Relaxed structures: P-4m2 InGaP2(100) [zincblende (110)] on Fd-3m Si(100)

2 cells of InGaP2(100) on 3 of Si(100), with [010] along [011]; the film is strained by +0.9% and −3.6% in the plane and +0.5% along its normal. The learned potential PET-MAD placed the film on the substrate, for up to three pairs of terminations. DFT then relaxed up to 6 Å on each side of the interface, with the rest of the substrate held and the rest of the film rigid, and the same atoms of each slab alone.

The interface (12 Ga, 6 H, 12 In, 24 P and 51 Si atoms), relaxed in r2SCAN+rVV10:
105
Lattice="3.8403 0 0 0 11.5209 0 0 0 60.48" pbc="T T F"
H 1.923 1.66 6.641
H 1.923 5.5 6.641
H 1.923 9.34 6.641
H 1.915 3.691 7.791
H 1.915 7.531 7.791
H 1.915 11.371 7.791
Si 1.92 2.223 8.015
Si 1.92 6.063 8.015
Si 1.92 9.904 8.015
Si 3.839 1.896 9.306
Si 3.839 5.736 9.306
Si 3.839 9.576 9.306
Si 0 3.818 10.662
Si 0 7.658 10.662
Si 0 11.498 10.662
Si 1.92 0.002 12.018
Si 1.92 3.842 12.018
Si 1.92 7.683 12.018
Si 1.92 1.92 13.373
Si 1.92 5.76 13.373
Si 1.92 9.601 13.373
Si 0 1.92 14.731
Si 0 5.76 14.731
Si 0 9.601 14.731
Si 0 0 16.088
Si 0 3.84 16.088
Si 0 7.681 16.088
Si 1.92 0 17.446
Si 1.92 3.84 17.446
Si 1.92 7.681 17.446
Si 1.92 1.92 18.804
Si 1.92 5.76 18.804
Si 1.92 9.601 18.804
Si 0 1.92 20.162
Si 0 5.76 20.162
Si 0 9.601 20.162
Si 0 0 21.519
Si 0 3.84 21.519
Si 0 7.681 21.519
Si 1.92 0 22.877
Si 1.92 3.84 22.877
Si 1.92 7.681 22.877
Si 1.92 1.92 24.235
Si 1.92 5.76 24.235
Si 1.92 9.601 24.235
Si 3.825 1.943 25.59
Si 0.001 5.767 25.587
Si 0.014 9.554 25.617
Si 0.01 -0.001 26.897
Si 3.694 3.873 26.957
Si 0.128 7.624 27.023
Si 1.934 0.029 28.246
Si 1.742 3.895 28.336
Si 2.082 7.588 28.429
Si 2.036 9.636 29.533
Si 1.938 1.915 29.592
Si 1.532 5.747 29.912
In 0.062 2.544 31.337
In 0.158 7.594 31.467
P 2.026 4.361 31.692
P 2.08 9.341 31.719
P 0.099 0.925 33.355
Ga 2.024 11.063 33.456
Ga 2.006 5.328 33.822
P 0.088 6.625 33.786
In 0.094 2.317 35.504
P 2.015 9.877 35.543
In 0.095 8.283 35.628
P 2.013 3.911 35.664
P 0.093 0.899 37.585
Ga 2.013 5.316 37.584
P 0.093 6.66 37.585
Ga 2.013 11.076 37.584
In 0.093 2.427 39.587
P 2.014 4.035 39.587
In 0.093 8.188 39.587
P 2.014 9.796 39.587
P 0.093 0.899 41.59
Ga 2.013 5.316 41.589
P 0.093 6.66 41.59
Ga 2.013 11.076 41.589
In 0.093 2.427 43.592
P 2.014 4.035 43.592
In 0.093 8.188 43.592
P 2.014 9.796 43.592
P 0.093 0.899 45.595
Ga 2.013 5.316 45.593
P 0.093 6.66 45.595
Ga 2.013 11.076 45.593
In 0.093 2.427 47.596
P 2.014 4.035 47.597
In 0.093 8.188 47.596
P 2.014 9.796 47.597
P 0.097 0.937 49.633
Ga 2.017 5.341 49.559
P 0.097 6.697 49.633
Ga 2.017 11.102 49.559
P 2.021 4.02 51.536
P 2.021 9.78 51.536
In 0.102 2.416 51.732
In 0.102 8.177 51.732
Ga 2.015 5.684 53.156
Ga 2.015 11.444 53.156
P 0.096 1 53.877
P 0.096 6.76 53.877

The strained slab of P-4m2 InGaP2(100) [zincblende (110)] alone (12 Ga, 12 In and 24 P atoms), relaxed in r2SCAN+rVV10:
48
Lattice="3.8403 0 0 0 11.5209 0 0 0 35.84" pbc="T T F"
P 1.995 4.211 6.684
P 1.995 9.972 6.683
In 0.075 2.791 7.261
In 0.075 8.551 7.261
P 0.076 0.874 8.846
Ga 1.996 5.271 8.802
P 0.076 6.635 8.846
Ga 1.996 11.031 8.802
In 0.076 2.403 10.878
P 1.996 4.019 10.854
In 0.075 8.163 10.878
P 1.996 9.779 10.854
P 0.074 0.865 12.865
Ga 1.993 5.281 12.864
P 0.074 6.625 12.865
Ga 1.993 11.042 12.864
In 0.074 2.393 14.867
P 1.995 4.001 14.867
In 0.074 8.153 14.867
P 1.995 9.761 14.867
P 0.074 0.865 16.87
Ga 1.993 5.281 16.869
P 0.074 6.625 16.87
Ga 1.993 11.042 16.869
In 0.074 2.393 18.872
P 1.995 4.001 18.872
In 0.074 8.153 18.872
P 1.995 9.761 18.872
P 0.074 0.865 20.875
Ga 1.993 5.281 20.873
P 0.074 6.625 20.875
Ga 1.993 11.042 20.873
In 0.074 2.393 22.877
P 1.995 4.001 22.877
In 0.074 8.153 22.877
P 1.995 9.761 22.877
Ga 1.998 5.307 24.839
Ga 1.998 11.067 24.839
P 0.078 0.902 24.913
P 0.078 6.663 24.913
P 2.002 3.985 26.816
P 2.002 9.745 26.816
In 0.083 2.381 27.012
In 0.083 8.142 27.012
Ga 1.996 5.649 28.436
Ga 1.996 11.409 28.436
P 0.077 0.965 29.157
P 0.077 6.726 29.157

The interface (12 Ga, 6 H, 12 In, 24 P and 51 Si atoms), relaxed in r2SCAN+rVV10:
105
Lattice="3.8403 0 0 0 11.5209 0 0 0 60.48" pbc="T T F"
H 1.923 1.66 6.72
H 1.923 5.5 6.72
H 1.923 9.34 6.72
H 1.915 3.691 7.87
H 1.915 7.531 7.87
H 1.915 11.371 7.87
Si 1.92 2.223 8.093
Si 1.92 6.063 8.093
Si 1.92 9.904 8.093
Si 3.839 1.896 9.385
Si 3.839 5.736 9.385
Si 3.839 9.576 9.385
Si 0 3.818 10.741
Si 0 7.658 10.741
Si 0 11.498 10.741
Si 1.92 0.002 12.097
Si 1.92 3.842 12.097
Si 1.92 7.683 12.097
Si 1.92 1.92 13.452
Si 1.92 5.76 13.452
Si 1.92 9.601 13.452
Si 0 1.92 14.809
Si 0 5.76 14.809
Si 0 9.601 14.809
Si 0 0 16.167
Si 0 3.84 16.167
Si 0 7.681 16.167
Si 1.92 0 17.525
Si 1.92 3.84 17.525
Si 1.92 7.681 17.525
Si 1.92 1.92 18.883
Si 1.92 5.76 18.883
Si 1.92 9.601 18.883
Si 0 1.92 20.24
Si 0 5.76 20.24
Si 0 9.601 20.24
Si 0 0 21.598
Si 0 3.84 21.598
Si 0 7.681 21.598
Si 1.92 0 22.956
Si 1.92 3.84 22.956
Si 1.92 7.681 22.956
Si 1.92 1.92 24.314
Si 1.92 5.76 24.314
Si 1.92 9.601 24.314
Si 3.822 1.948 25.667
Si 0.003 5.744 25.657
Si 0.017 9.577 25.705
Si 0.019 0.032 27.006
Si 3.65 3.864 27.052
Si 0.156 7.611 27.053
Si 1.945 0.115 28.367
Si 1.686 3.923 28.445
Si 2.111 7.581 28.438
Si 2.156 9.633 29.483
Si 1.981 1.985 29.806
Si 1.523 5.839 29.999
Ga 0.185 2.633 31.39
P 2.189 4.332 31.599
P 2.356 9.171 31.626
Ga 0.462 7.673 31.666
P 0.267 1.264 33.421
In 2.198 11.122 33.388
In 2.26 5.367 33.853
P 0.338 6.913 33.875
P 2.219 9.71 35.543
Ga 0.29 2.385 35.568
P 2.213 3.715 35.686
Ga 0.302 8.361 35.687
P 0.297 1.205 37.625
In 2.216 5.357 37.625
P 0.297 6.966 37.625
In 2.216 11.118 37.625
Ga 0.295 2.486 39.627
P 2.216 3.829 39.628
Ga 0.295 8.246 39.627
P 2.216 9.59 39.628
P 0.297 1.205 41.63
In 2.216 5.357 41.63
P 0.297 6.966 41.63
In 2.216 11.118 41.63
Ga 0.295 2.486 43.632
P 2.216 3.829 43.633
Ga 0.295 8.246 43.632
P 2.216 9.59 43.633
P 0.297 1.205 45.635
In 2.216 5.357 45.635
P 0.297 6.966 45.635
In 2.216 11.118 45.635
Ga 0.295 2.486 47.636
P 2.216 3.829 47.638
Ga 0.295 8.246 47.636
P 2.216 9.59 47.638
P 0.299 1.23 49.649
In 2.219 5.374 49.61
P 0.299 6.99 49.649
In 2.219 11.134 49.61
P 2.223 3.85 51.646
P 2.223 9.611 51.646
Ga 0.303 2.493 51.691
Ga 0.303 8.254 51.691
In 2.218 0.004 53.228
In 2.218 5.764 53.228
P 0.299 1.418 53.819
P 0.299 7.179 53.819

The strained slab of P-4m2 InGaP2(100) [zincblende (110)] alone (12 Ga, 12 In and 24 P atoms), relaxed in r2SCAN+rVV10:
48
Lattice="3.8403 0 0 0 11.5209 0 0 0 35.84" pbc="T T F"
P 2.213 3.925 6.668
P 2.213 9.685 6.668
Ga 0.293 2.856 7.411
Ga 0.293 8.617 7.411
In 2.215 5.326 8.814
In 2.215 11.086 8.814
P 0.295 1.171 9.017
P 0.294 6.931 9.017
P 2.214 3.853 10.915
P 2.214 9.614 10.915
Ga 0.294 2.493 10.996
Ga 0.294 8.253 10.996
P 0.293 1.192 12.961
In 2.212 5.345 12.961
P 0.293 6.953 12.961
In 2.212 11.105 12.961
Ga 0.291 2.473 14.963
P 2.212 3.817 14.964
Ga 0.291 8.233 14.963
P 2.212 9.577 14.964
P 0.293 1.192 16.966
In 2.212 5.345 16.966
P 0.293 6.953 16.966
In 2.212 11.105 16.966
Ga 0.291 2.473 18.968
P 2.212 3.817 18.969
Ga 0.291 8.233 18.968
P 2.212 9.577 18.969
P 0.293 1.192 20.971
In 2.212 5.345 20.971
P 0.293 6.953 20.971
In 2.212 11.105 20.971
Ga 0.291 2.473 22.973
P 2.212 3.817 22.974
Ga 0.291 8.233 22.973
P 2.212 9.577 22.974
In 2.215 5.361 24.946
In 2.215 11.122 24.946
P 0.295 1.217 24.985
P 0.295 6.977 24.985
Ga 0.3 2.481 27.027
P 2.22 3.838 26.982
Ga 0.3 8.241 27.027
P 2.22 9.598 26.982
In 2.214 5.752 28.564
In 2.214 11.512 28.564
P 0.295 1.406 29.155
P 0.295 7.166 29.155
